Relaxed point defects in Ba2Ga2Se5 (Pbca)

Each is one defect in a periodic cell, named by the atoms that it adds and removes. Nearby atoms may have rearranged, and its site needn't be the most stable one. Unless it was free, the lattice is the bulk crystal's, which may come from another functional.

One Se vacancy (Ba16Ga16Se39, charge +2), relaxed in r2SCAN+rVV10:
71
Lattice="-12.0082 0 0 0 0 -12.8931 0 -13.3424 0" pbc="T T T"
Se -3.213 -10.652 -12.568
Se -2.808 -4.01 -12.628
Ba -0.017 -10.773 -12.498
Ba -6.038 -4.216 -12.524
Ga -3.355 -12.991 -12.375
Ga -2.669 -6.36 -12.33
Se -0.784 -7.543 -11.369
Se -5.389 -0.79 -11.449
Se -8.967 -6.063 -11.259
Se -1.209 -0.352 -11.256
Se -8.982 -12.714 -11.215
Se -4.776 -7.013 -11.197
Ga -11.218 -6.014 -10.335
Ga -6.804 -12.559 -10.141
Se -11.924 -3.781 -10.082
Se -6.039 -10.377 -10.047
Ba -9.022 -9.185 -9.852
Ba -8.964 -2.576 -9.757
Ba -2.991 -9.218 -9.464
Ba -2.974 -2.631 -9.543
Se -5.945 -3.78 -9.259
Se -0.029 -10.538 -9.231
Ga -0.854 -12.71 -8.97
Ga -5.233 -6.004 -8.982
Se -3.154 -12.773 -8.228
Se -10.784 -7.016 -8.118
Se -2.968 -6.069 -8.081
Se -6.822 -7.503 -7.952
Se -7.178 -0.319 -8.013
Se -11.231 -0.849 -7.702
Ga -8.676 -6.303 -6.989
Ga -9.231 -12.907 -6.928
Ba -6.001 -10.692 -6.78
Ba -0.056 -4.277 -6.806
Se -9.195 -10.576 -6.735
Se -8.85 -3.955 -6.7
Se -2.774 -2.65 -6.213
Se -3.202 -9.384 -6.141
Ba -0.022 -9.223 -6.083
Ba -5.972 -2.651 -6.075
Ga -2.792 -0.295 -5.977
Ga -3.373 -7.042 -5.881
Ga -11.438 -0.866 -4.982
Se -0.976 -12.409 -4.944
Se -5.215 -5.821 -4.903
Se -4.872 -13.026 -4.837
Se -9.097 -7.243 -4.781
Se -1.248 -6.424 -4.752
Se -9.083 -0.497 -4.678
Ga -6.828 -7.319 -3.903
Se -11.933 -2.792 -3.739
Se -6.119 -9.539 -3.64
Ba -9.075 -10.708 -3.393
Ba -8.977 -4.06 -3.378
Ba -2.951 -4.134 -3.08
Ba -3.132 -10.773 -3.025
Se -0.116 -9.638 -2.78
Se -5.907 -2.882 -2.77
Ga -5.145 -0.677 -2.62
Ga -0.82 -7.394 -2.525
Se -6.717 -12.414 -1.662
Se -7.267 -6.358 -1.672
Se -2.903 -0.61 -1.654
Se -3.082 -7.304 -1.643
Se -11.24 -5.825 -1.556
Ga -9.38 -7.024 -0.564
Se -9.23 -9.381 -0.296
Ba -6.011 -9.192 -0.348
Ba -11.989 -2.651 -0.35
Se -8.749 -2.535 -0.259
Ga -7.634 -0.477 -0.007

One Se vacancy (Ba16Ga16Se39, charge -2), loosely relaxed in r2SCAN+rVV10:
71
Lattice="-12.0082 0 0 0 0 -12.8931 0 -13.3424 0" pbc="T T T"
Ga -8.802 -13.161 -12.779
Se -3.134 -10.726 -12.65
Ba -11.962 -10.822 -12.606
Se -2.76 -3.985 -12.636
Ba -6.026 -3.995 -12.545
Ga -3.174 -13.107 -12.427
Ga -2.643 -6.32 -12.353
Se -0.807 -7.544 -11.357
Se -4.939 -0.958 -11.434
Se -4.792 -6.971 -11.27
Se -1.035 -0.332 -11.25
Se -8.95 -6.098 -11.216
Ga -7.012 -12.902 -10.717
Ga -11.22 -6.029 -10.331
Se -6.161 -10.593 -10.173
Se -11.892 -3.802 -10.084
Ba -9.005 -9.215 -9.792
Ba -8.908 -2.529 -9.791
Ba -3.117 -9.32 -9.573
Ba -2.906 -2.558 -9.559
Se -0.062 -10.449 -9.286
Se -5.891 -3.786 -9.231
Ga -0.768 -12.675 -9.017
Ga -5.204 -6.017 -9.026
Se -3.08 -12.745 -8.225
Se -10.776 -6.974 -8.075
Se -2.944 -6.121 -8.125
Se -6.797 -7.519 -7.957
Se -11.191 -0.849 -7.999
Se -7.272 -0.322 -8.049
Ga -8.644 -6.306 -6.952
Ga -9.321 -13.047 -6.923
Ba -6.044 -10.844 -6.899
Ba -0.001 -4.097 -6.798
Se -8.802 -3.965 -6.676
Se -9.236 -10.68 -6.632
Se -3.235 -9.391 -6.199
Se -2.826 -2.67 -6.216
Ba -0.017 -9.239 -6.109
Ba -6.025 -2.504 -6.08
Ga -2.754 -0.309 -5.979
Ga -3.376 -7.045 -5.913
Se -0.873 -12.466 -5.098
Se -5.203 -5.808 -4.923
Se -4.83 -13.004 -4.803
Se -9.07 -7.215 -4.75
Se -1.24 -6.368 -4.819
Se -9.078 -0.667 -4.72
Ga -6.8 -7.325 -3.883
Ga -11.414 -0.644 -3.882
Se -6.105 -9.547 -3.679
Se -11.987 -2.938 -3.689
Ba -9.02 -10.972 -3.272
Ba -8.962 -3.976 -3.27
Ba -3.039 -10.82 -3.095
Ba -2.976 -4.089 -3.072
Se -0.056 -9.552 -2.837
Se -5.917 -2.835 -2.796
Ga -0.769 -7.333 -2.584
Ga -5.202 -0.598 -2.463
Se -2.837 -0.623 -1.803
Se -11.022 -13.056 -1.737
Se -3.033 -7.272 -1.673
Se -7.2 -6.34 -1.636
Se -11.19 -5.83 -1.517
Se -6.729 -12.439 -1.395
Ga -9.32 -7.035 -0.545
Ba -5.959 -9.298 -0.363
Ba -11.911 -2.562 -0.389
Se -9.176 -9.384 -0.244
Se -8.768 -2.388 -0.108

One Se vacancy (Ba16Ga16Se39, charge +1, atomic moments summing to 0.6 μB), loosely relaxed in r2SCAN+rVV10:
71
Lattice="-12.0082 0 0 0 0 -12.8931 0 -13.3424 0" pbc="T T T"
Se -3.237 -10.651 -12.62
Se -2.828 -3.98 -12.613
Ga -3.381 -13.004 -12.453
Ba -0.035 -10.762 -12.499
Ba -6.04 -4.205 -12.517
Ga -2.681 -6.329 -12.327
Se -5.422 -0.795 -11.472
Se -0.806 -7.517 -11.367
Se -1.261 -0.32 -11.341
Se -9.012 -12.72 -11.215
Se -4.789 -7.008 -11.201
Se -8.982 -6.07 -11.244
Ga -11.233 -6.012 -10.306
Ga -6.831 -12.568 -10.15
Se -6.055 -10.385 -10.065
Se -11.935 -3.779 -10.045
Ba -9.034 -9.184 -9.839
Ba -8.982 -2.559 -9.729
Ba -3.006 -9.235 -9.482
Ba -2.962 -2.55 -9.534
Se -0.035 -10.437 -9.273
Se -5.93 -3.765 -9.254
Ga -0.733 -12.697 -9.058
Ga -5.222 -5.993 -8.982
Se -3.07 -12.717 -8.241
Se -10.786 -7.001 -8.086
Se -2.959 -6.067 -8.082
Se -6.814 -7.498 -7.956
Se -7.18 -0.32 -8.016
Se -11.247 -0.883 -7.656
Ga -8.667 -6.303 -6.978
Ga -9.25 -12.967 -6.885
Ba -6.011 -10.701 -6.802
Se -9.203 -10.619 -6.739
Ba -0.034 -4.224 -6.743
Se -8.827 -3.956 -6.684
Se -3.221 -9.382 -6.16
Se -2.759 -2.619 -6.203
Ba -0.04 -9.271 -6.098
Ba -5.963 -2.63 -6.07
Ga -2.722 -0.248 -5.995
Ga -3.372 -7.041 -5.887
Ga -11.399 -1.029 -4.99
Se -4.861 -13.017 -4.885
Se -0.903 -12.462 -4.873
Se -5.211 -5.819 -4.903
Se -9.089 -7.251 -4.772
Se -1.245 -6.434 -4.764
Se -9.017 -0.502 -4.63
Ga -6.822 -7.316 -3.894
Se -6.121 -9.543 -3.649
Se -11.934 -2.876 -3.572
Ba -9.088 -10.728 -3.408
Ba -8.976 -4.062 -3.361
Ba -3.119 -10.794 -3.065
Ba -2.951 -4.117 -3.075
Se -0.12 -9.63 -2.778
Se -5.922 -2.879 -2.78
Ga -5.177 -0.659 -2.674
Ga -0.822 -7.387 -2.527
Se -6.746 -12.416 -1.671
Se -7.26 -6.36 -1.658
Se -2.945 -0.616 -1.737
Se -3.084 -7.277 -1.641
Se -11.231 -5.843 -1.545
Ga -9.382 -7.044 -0.554
Ba -6.016 -9.194 -0.361
Se -9.226 -9.401 -0.285
Ba -11.989 -2.651 -0.313
Se -8.752 -2.549 -0.245
Ga -7.648 -0.481 -0.003

One Se vacancy (Ba16Ga16Se39, charge -1, atomic moments summing to 0.6 μB), loosely relaxed in r2SCAN+rVV10:
71
Lattice="-12.0082 0 0 0 0 -12.8931 0 -13.3424 0" pbc="T T T"
Ga -8.518 -0.061 -12.873
Ba -0.037 -10.792 -12.621
Se -3.205 -10.694 -12.645
Se -2.747 -3.974 -12.626
Ba -5.974 -4.054 -12.548
Ga -3.283 -13.062 -12.406
Ga -2.649 -6.315 -12.345
Se -0.818 -7.544 -11.354
Se -5.055 -0.926 -11.386
Se -4.793 -6.984 -11.259
Se -1.135 -0.314 -11.268
Se -8.976 -6.09 -11.213
Ga -7.029 -12.83 -10.715
Ga -11.248 -6.026 -10.317
Se -6.214 -10.586 -10.208
Se -11.931 -3.801 -10.066
Ba -9.043 -9.168 -9.791
Ba -8.934 -2.646 -9.772
Ba -3.115 -9.306 -9.561
Ba -2.932 -2.542 -9.533
Se -0.069 -10.447 -9.308
Se -5.898 -3.795 -9.236
Ga -0.784 -12.668 -9.04
Ga -5.203 -6.022 -9.012
Se -3.059 -12.732 -8.168
Se -7.318 -0.318 -8.191
Se -10.801 -6.961 -8.061
Se -2.944 -6.113 -8.115
Se -6.796 -7.532 -7.959
Se -11.214 -0.855 -8.034
Ga -9.358 -13.034 -6.987
Ga -8.653 -6.328 -6.957
Ba -6.048 -10.854 -6.909
Ba -0.001 -4.08 -6.764
Se -9.24 -10.673 -6.688
Se -8.797 -3.983 -6.671
Se -3.25 -9.385 -6.199
Se -2.821 -2.669 -6.188
Ba -0.036 -9.251 -6.115
Ba -6.034 -2.474 -6.112
Ga -3.375 -7.037 -5.903
Ga -2.682 -0.314 -5.937
Se -0.822 -12.471 -4.982
Se -5.203 -5.794 -4.921
Se -4.8 -13.008 -4.821
Se -9.072 -7.239 -4.753
Se -1.233 -6.366 -4.807
Se -9.005 -0.622 -4.771
Ga -6.793 -7.321 -3.898
Ga -11.284 -0.613 -3.793
Se -6.099 -9.546 -3.694
Se -11.945 -2.884 -3.631
Ba -9.026 -10.884 -3.33
Ba -8.953 -4.02 -3.297
Ba -3.064 -10.799 -3.095
Ba -2.957 -4.082 -3.069
Se -0.078 -9.555 -2.838
Se -5.912 -2.857 -2.815
Ga -0.779 -7.331 -2.572
Ga -5.18 -0.633 -2.534
Se -2.86 -0.605 -1.75
Se -3.044 -7.257 -1.666
Se -10.748 -13.041 -1.595
Se -7.222 -6.354 -1.639
Se -6.711 -12.452 -1.486
Se -11.196 -5.83 -1.512
Ga -9.342 -7.043 -0.538
Ba -5.995 -9.26 -0.386
Ba -11.911 -2.54 -0.355
Se -9.207 -9.397 -0.236
Se -8.728 -2.514 -0.109

One Ba vacancy (Ba15Ga16Se40, charge -2), relaxed in r2SCAN+rVV10:
71
Lattice="-12.0082 0 0 0 0 -12.8931 0 -13.3424 0" pbc="T T T"
Se -3.161 -10.636 -12.618
Se -2.804 -3.965 -12.61
Ba -6.016 -4.109 -12.535
Ga -3.281 -12.946 -12.314
Ga -2.612 -6.313 -12.339
Se -0.768 -7.512 -11.387
Se -5.172 -0.855 -11.368
Se -4.78 -6.979 -11.278
Se -8.96 -6.1 -11.257
Se -9.034 -12.767 -11.201
Se -1.219 -0.332 -11.205
Ga -6.774 -12.699 -10.353
Ga -11.233 -5.984 -10.366
Se -6.133 -10.454 -10.06
Se -11.913 -3.751 -10.089
Ba -9.225 -9.356 -9.978
Ba -8.958 -2.528 -9.836
Ba -3.004 -9.281 -9.605
Ba -2.96 -2.552 -9.503
Se -0.12 -10.459 -9.178
Se -5.934 -3.792 -9.247
Ga -0.795 -12.665 -9.029
Ga -5.233 -6.03 -9.038
Se -3.071 -12.776 -8.074
Se -6.84 -7.555 -8.058
Se -10.775 -6.963 -8.122
Se -2.968 -6.082 -8.14
Se -7.214 -0.314 -8.08
Se -11.203 -0.851 -7.967
Ga -9.357 -12.995 -6.972
Ga -8.643 -6.333 -7.022
Ba -5.999 -10.784 -6.801
Ba -11.984 -4.089 -6.807
Se -9.197 -10.651 -6.713
Se -8.782 -3.98 -6.727
Se -3.211 -9.362 -6.175
Ba -0.008 -9.201 -6.127
Se -2.792 -2.704 -6.145
Ba -5.993 -2.531 -6.075
Ga -3.342 -7.02 -5.922
Ga -2.638 -0.349 -5.867
Se -0.771 -12.508 -4.904
Se -5.201 -5.816 -4.944
Se -4.76 -13.007 -4.756
Se -9.015 -7.27 -4.804
Se -1.229 -6.315 -4.823
Se -8.947 -0.606 -4.762
Ga -6.757 -7.347 -3.876
Ga -11.193 -0.639 -3.77
Se -6.05 -9.571 -3.629
Se -11.916 -2.881 -3.629
Ba -9.064 -10.774 -3.355
Ba -8.961 -4.131 -3.378
Ba -2.951 -4.117 -3.052
Ba -2.916 -10.792 -2.96
Se -0.023 -9.514 -2.904
Se -5.923 -2.89 -2.802
Ga -0.737 -7.334 -2.583
Ga -5.219 -0.657 -2.531
Se -3.008 -7.245 -1.673
Se -7.214 -6.368 -1.652
Se -10.861 -12.934 -1.585
Se -2.96 -0.62 -1.637
Se -6.826 -12.502 -1.517
Se -11.183 -5.804 -1.535
Ga -9.368 -7.097 -0.563
Ga -8.739 -0.308 -0.554
Se -9.302 -9.422 -0.334
Ba -6.043 -9.279 -0.335
Se -8.819 -2.675 -0.294
Ba -0.013 -2.49 -0.349

One Ba vacancy (Ba15Ga16Se40, charge -1, atomic moments summing to 0.6 μB), relaxed in r2SCAN+rVV10:
71
Lattice="-12.0082 0 0 0 0 -12.8931 0 -13.3424 0" pbc="T T T"
Se -3.212 -10.596 -12.612
Se -2.799 -3.985 -12.615
Ba -6.009 -4.11 -12.543
Ga -3.29 -12.917 -12.301
Ga -2.627 -6.333 -12.33
Se -0.777 -7.545 -11.407
Se -5.17 -0.848 -11.375
Se -4.794 -7.001 -11.282
Se -8.966 -6.197 -11.265
Se -9.034 -12.742 -11.22
Se -1.225 -0.3 -11.193
Ga -6.775 -12.704 -10.359
Ga -11.252 -6.026 -10.362
Se -6.16 -10.447 -10.088
Se -11.899 -3.782 -10.104
Ba -9.266 -9.395 -9.97
Ba -8.956 -2.53 -9.835
Ba -3.009 -9.267 -9.582
Ba -2.951 -2.548 -9.514
Se -5.926 -3.799 -9.26
Se -0.131 -10.438 -9.113
Ga -0.802 -12.65 -9.011
Ga -5.233 -6.037 -9.039
Se -3.077 -12.764 -8.067
Se -6.835 -7.573 -8.063
Se -10.778 -6.997 -8.114
Se -2.968 -6.094 -8.113
Se -7.202 -0.325 -8.091
Se -11.219 -0.86 -7.97
Ga -9.348 -13.024 -7.005
Ga -8.64 -6.359 -7.023
Ba -5.955 -10.784 -6.83
Se -9.167 -10.674 -6.764
Ba -11.983 -4.098 -6.815
Se -8.776 -4.006 -6.731
Se -3.155 -9.38 -6.126
Ba -11.953 -9.233 -6.077
Se -2.772 -2.662 -6.139
Ba -5.98 -2.543 -6.088
Ga -3.339 -7.039 -5.899
Ga -2.64 -0.305 -5.848
Se -0.742 -12.447 -4.903
Se -5.195 -5.828 -4.923
Se -9.011 -7.295 -4.799
Se -1.188 -6.365 -4.806
Se -8.939 -0.627 -4.79
Se -4.757 -12.988 -4.733
Ga -6.753 -7.369 -3.877
Ga -11.182 -0.619 -3.784
Se -6.007 -9.579 -3.617
Se -11.917 -2.848 -3.637
Ba -8.951 -10.867 -3.479
Ba -8.958 -4.108 -3.392
Ba -2.938 -4.108 -3.059
Ba -2.892 -10.793 -2.924
Se -5.916 -2.895 -2.808
Se -11.872 -9.466 -2.662
Ga -0.747 -7.273 -2.539
Ga -5.21 -0.667 -2.521
Se -3.013 -7.253 -1.678
Se -10.844 -12.893 -1.611
Se -7.227 -6.396 -1.643
Se -2.957 -0.601 -1.62
Se -6.829 -12.509 -1.512
Se -11.228 -5.702 -1.533
Ga -9.415 -6.987 -0.617
Ga -8.751 -0.312 -0.56
Se -9.612 -9.354 -0.543
Ba -6.119 -9.33 -0.316
Se -8.833 -2.678 -0.294
Ba -0.032 -2.447 -0.35

One Ga vacancy (Ba16Ga15Se40, charge -3), relaxed in r2SCAN+rVV10:
71
Lattice="-12.0082 0 0 0 0 -12.8931 0 -13.3424 0" pbc="T T T"
Se -3.294 -10.649 -12.685
Se -2.817 -4.092 -12.652
Ba -0.063 -10.657 -12.528
Ba -6.014 -4.17 -12.506
Ga -3.419 -12.979 -12.369
Ga -2.572 -6.471 -12.332
Se -0.836 -7.652 -11.355
Se -5.239 -0.86 -11.364
Se -8.584 -5.98 -11.263
Se -1.266 -0.222 -11.3
Se -9.107 -12.808 -11.245
Se -4.777 -7.008 -11.226
Ga -6.856 -12.688 -10.353
Se -6.161 -10.452 -10.115
Se -11.999 -3.671 -10.05
Ba -9.104 -8.932 -9.877
Ba -9.049 -2.77 -9.842
Ba -3.01 -9.213 -9.571
Ba -2.896 -2.585 -9.575
Se -0.043 -10.466 -9.23
Se -5.89 -3.793 -9.22
Ga -0.753 -12.69 -9.03
Ga -5.228 -6.037 -8.992
Se -3.026 -12.767 -8.113
Se -10.757 -6.928 -8.087
Se -2.941 -6.098 -8.115
Se -7.248 -0.329 -8.115
Se -11.16 -0.843 -7.995
Se -6.782 -7.536 -7.887
Ga -9.364 -12.951 -6.993
Ba -5.989 -10.772 -6.858
Ga -8.764 -6.409 -6.937
Ba -11.982 -4.157 -6.941
Se -9.172 -10.607 -6.712
Se -8.769 -4.03 -6.635
Se -3.167 -9.373 -6.174
Se -2.788 -2.71 -6.169
Ba -11.955 -9.121 -6.147
Ba -6.001 -2.565 -6.121
Ga -3.306 -7.019 -5.906
Ga -2.641 -0.369 -5.903
Se -0.794 -12.497 -4.931
Se -5.16 -5.818 -4.932
Se -4.792 -13.025 -4.823
Se -1.194 -6.323 -4.783
Se -8.971 -0.564 -4.769
Se -9.014 -7.324 -4.688
Ga -6.731 -7.337 -3.879
Ga -11.232 -0.669 -3.847
Se -6.057 -9.584 -3.649
Se -11.938 -2.887 -3.614
Ba -9.057 -10.755 -3.373
Ba -8.999 -4.161 -3.369
Ba -3.039 -10.774 -3.092
Ba -2.957 -4.118 -3.041
Se -0.085 -9.553 -2.852
Se -5.94 -2.885 -2.841
Ga -5.257 -0.655 -2.583
Ga -0.774 -7.325 -2.536
Se -3.069 -7.288 -1.732
Se -7.152 -6.348 -1.701
Se -2.999 -0.608 -1.676
Se -10.837 -13.013 -1.626
Se -6.837 -12.484 -1.533
Se -11.192 -5.825 -1.479
Ga -8.7 -0.36 -0.563
Ga -9.281 -6.916 -0.408
Se -9.234 -9.309 -0.301
Ba -6.056 -9.158 -0.34
Se -8.789 -2.704 -0.336
Ba -0.002 -2.657 -0.189

One Ga vacancy (Ba16Ga15Se40, charge -2, atomic moments summing to 0.6 μB), loosely relaxed in r2SCAN+rVV10:
71
Lattice="-12.0082 0 0 0 0 -12.8931 0 -13.3424 0" pbc="T T T"
Se -3.267 -10.671 -12.663
Se -2.768 -4.078 -12.583
Ba -0.043 -10.642 -12.523
Ba -5.999 -4.184 -12.522
Ga -3.403 -13.005 -12.375
Ga -2.59 -6.468 -12.312
Se -5.243 -0.863 -11.375
Se -0.818 -7.576 -11.311
Se -8.637 -5.92 -11.26
Se -1.25 -0.273 -11.288
Se -9.105 -12.815 -11.246
Se -4.799 -7.011 -11.228
Ga -6.852 -12.678 -10.36
Se -6.164 -10.447 -10.116
Se -11.937 -3.64 -9.996
Ba -9.109 -8.914 -9.885
Ba -8.904 -2.754 -9.851
Ba -3.011 -9.203 -9.57
Ba -2.976 -2.559 -9.532
Se -0.058 -10.482 -9.234
Se -5.883 -3.806 -9.209
Ga -0.792 -12.692 -9.036
Ga -5.222 -6.052 -8.991
Se -3.057 -12.764 -8.116
Se -10.774 -6.877 -8.1
Se -2.936 -6.083 -8.114
Se -7.237 -0.349 -8.122
Se -11.227 -0.922 -8.034
Se -6.791 -7.53 -7.887
Ga -9.359 -13.023 -7.036
Ba -6.008 -10.764 -6.856
Ga -8.763 -6.383 -6.95
Se -9.217 -10.674 -6.766
Ba -11.967 -4.167 -6.793
Se -8.766 -4.007 -6.644
Se -3.173 -9.366 -6.186
Ba -11.955 -9.107 -6.154
Se -2.787 -2.71 -6.162
Ba -5.997 -2.575 -6.092
Ga -3.321 -7.016 -5.906
Ga -2.652 -0.365 -5.903
Se -0.79 -12.492 -4.962
Se -5.169 -5.818 -4.926
Se -4.794 -13.025 -4.824
Se -1.214 -6.334 -4.766
Se -8.987 -0.59 -4.801
Se -9.019 -7.333 -4.714
Ga -6.738 -7.348 -3.886
Ga -11.242 -0.657 -3.863
Se -6.057 -9.591 -3.66
Se -11.936 -2.882 -3.612
Ba -9.057 -10.751 -3.395
Ba -8.98 -4.177 -3.366
Ba -3.029 -10.771 -3.097
Ba -2.966 -4.13 -3.02
Se -0.078 -9.548 -2.849
Se -5.938 -2.889 -2.824
Ga -5.251 -0.659 -2.585
Ga -0.774 -7.326 -2.523
Se -3.068 -7.283 -1.706
Se -7.152 -6.361 -1.699
Se -2.986 -0.616 -1.685
Se -10.828 -13.003 -1.643
Se -6.836 -12.486 -1.547
Se -11.196 -5.816 -1.475
Ga -8.692 -0.359 -0.569
Ba -6.042 -9.186 -0.356
Ga -9.28 -6.904 -0.409
Se -9.223 -9.292 -0.292
Se -8.792 -2.703 -0.33
Ba -12.001 -2.609 -0.306

One interstitial Se atom (Ba16Ga16Se41, charge -2), loosely relaxed in r2SCAN+rVV10:
73
Lattice="-12.0082 0 0 0 0 -12.8931 0 -13.3424 0" pbc="T T T"
Se -2.67 -3.987 -12.716
Se -3.218 -10.667 -12.598
Ba -0.014 -10.785 -12.547
Ga -2.364 -6.36 -12.542
Ba -5.963 -4.357 -12.455
Ga -3.313 -13.017 -12.343
Se -9.727 -5.162 -11.88
Se -0.631 -7.599 -11.402
Se -4.319 -7.001 -11.442
Se -5.18 -0.905 -11.407
Se -1.182 -0.385 -11.263
Se -8.965 -12.684 -11.218
Se -7.341 -6.992 -10.792
Ga -6.7 -12.734 -10.288
Ga -11.338 -5.921 -10.322
Se -5.973 -10.537 -9.978
Se -0.067 -3.721 -9.838
Ba -8.963 -2.565 -9.843
Ba -8.963 -9.385 -9.703
Ba -3.01 -9.205 -9.533
Ba -3.059 -2.684 -9.539
Se -0.071 -10.534 -9.262
Ga -5.689 -6.252 -9.187
Se -6.004 -3.844 -9.22
Ga -0.778 -12.762 -9.034
Se -10.736 -7.009 -8.196
Se -3.292 -6.166 -8.233
Se -3.028 -12.846 -8.112
Se -7.214 -0.373 -8.058
Se -11.174 -0.882 -7.936
Se -6.783 -7.7 -7.45
Ga -9.338 -13.034 -6.942
Ga -8.703 -6.42 -6.928
Ba -6.006 -10.862 -6.725
Ba -11.922 -4.115 -6.71
Se -8.763 -4.048 -6.696
Se -9.222 -10.698 -6.621
Se -3.243 -9.407 -6.168
Ba -0.037 -9.263 -6.172
Se -2.751 -2.773 -6.178
Ba -5.946 -2.653 -6.092
Ga -3.499 -7.041 -6.023
Ga -2.622 -0.427 -5.899
Se -1.296 -6.409 -5.032
Se -0.813 -12.513 -4.916
Se -4.745 -13.099 -4.795
Se -5.192 -5.797 -4.796
Se -9.199 -7.26 -4.7
Se -8.932 -0.601 -4.723
Ga -6.867 -7.324 -3.935
Ga -11.212 -0.632 -3.839
Se -6.116 -9.515 -3.59
Se -11.897 -2.853 -3.578
Ba -8.913 -4.05 -3.369
Ba -9.04 -10.724 -3.306
Ba -2.873 -4.165 -3.063
Ba -3.113 -10.768 -3.042
Se -0.095 -9.664 -2.919
Ga -0.809 -7.43 -2.857
Se -5.831 -2.912 -2.786
Ga -5.161 -0.684 -2.527
Se -2.964 -7.329 -1.821
Se -11.333 -5.882 -1.844
Se -7.305 -6.333 -1.704
Se -2.897 -0.578 -1.664
Se -10.748 -13.021 -1.604
Se -6.677 -12.376 -1.564
Ga -9.474 -6.924 -0.655
Ga -8.525 -0.198 -0.568
Se -8.562 -2.506 -0.34
Se -9.304 -9.24 -0.215
Ba -6.063 -9.062 -0.168
Ba -11.78 -2.747 -0.237

One interstitial Se atom (Ba16Ga16Se41, charge -1, atomic moments summing to 0.6 μB), relaxed in r2SCAN+rVV10:
73
Lattice="-12.0082 0 0 0 0 -12.8931 0 -13.3424 0" pbc="T T T"
Se -2.681 -4.009 -12.681
Se -3.219 -10.663 -12.595
Ba -0.019 -10.821 -12.542
Ga -2.425 -6.364 -12.491
Ba -5.921 -4.284 -12.51
Ga -3.334 -13.009 -12.338
Se -9.559 -5.453 -11.699
Se -0.694 -7.627 -11.405
Se -5.188 -0.89 -11.386
Se -4.406 -7.055 -11.348
Se -8.987 -12.708 -11.226
Se -1.202 -0.367 -11.244
Se -7.325 -6.867 -10.929
Ga -6.722 -12.705 -10.302
Ga -11.412 -5.978 -10.285
Se -6.007 -10.495 -10.012
Se -0.039 -3.74 -9.919
Ba -8.984 -9.339 -9.751
Ba -8.967 -2.551 -9.843
Ba -3.005 -9.244 -9.488
Ba -3.028 -2.631 -9.513
Se -0.056 -10.518 -9.256
Ga -5.548 -6.16 -9.173
Se -5.972 -3.807 -9.247
Ga -0.774 -12.738 -9.013
Se -10.748 -7.02 -8.169
Se -3.167 -6.119 -8.187
Se -3.033 -12.801 -8.104
Se -7.207 -0.358 -8.078
Se -11.183 -0.88 -7.94
Se -6.755 -7.646 -7.596
Ga -9.332 -13.026 -6.965
Ga -8.675 -6.381 -6.954
Ba -6 -10.847 -6.747
Se -9.21 -10.686 -6.667
Ba -11.954 -4.131 -6.745
Se -8.774 -4.021 -6.726
Se -2.756 -2.734 -6.168
Se -3.233 -9.389 -6.145
Ba -0.025 -9.262 -6.134
Ba -5.954 -2.629 -6.093
Ga -3.454 -7.025 -5.991
Ga -2.624 -0.387 -5.892
Se -1.271 -6.397 -4.954
Se -0.799 -12.501 -4.904
Se -4.753 -13.083 -4.787
Se -5.2 -5.801 -4.826
Se -9.153 -7.27 -4.745
Se -8.931 -0.612 -4.749
Ga -6.846 -7.33 -3.919
Ga -11.206 -0.65 -3.859
Se -6.112 -9.534 -3.606
Se -11.903 -2.871 -3.603
Ba -8.927 -4.07 -3.391
Ba -9.044 -10.769 -3.341
Ba -2.896 -4.147 -3.071
Ba -3.092 -10.782 -3.037
Se -0.094 -9.626 -2.868
Ga -0.829 -7.403 -2.767
Se -5.859 -2.913 -2.791
Ga -5.169 -0.689 -2.532
Se -3.02 -7.305 -1.767
Se -11.313 -5.855 -1.762
Se -7.306 -6.345 -1.701
Se -10.751 -13.044 -1.62
Se -6.714 -12.425 -1.553
Se -2.905 -0.598 -1.65
Ga -9.477 -7.013 -0.708
Ga -8.554 -0.27 -0.56
Se -9.289 -9.314 -0.251
Ba -11.846 -2.666 -0.281
Se -8.635 -2.594 -0.308
Ba -6.058 -9.109 -0.24
